Relaxed crystal structures

Pr2LuBi3 (P-3m1), relaxed in r2SCAN+rVV10:
{"group": "P-3m1", "cell": {"a": 4.529, "c": 11.089}, "sites": [["Pr", "2d", "1/3", "2/3", 0.3272], ["Lu", "1a", 0, 0, 0], ["Bi", "1b", 0, 0, 0.5], ["Bi", "2d", "1/3", "2/3", 0.8473]]}
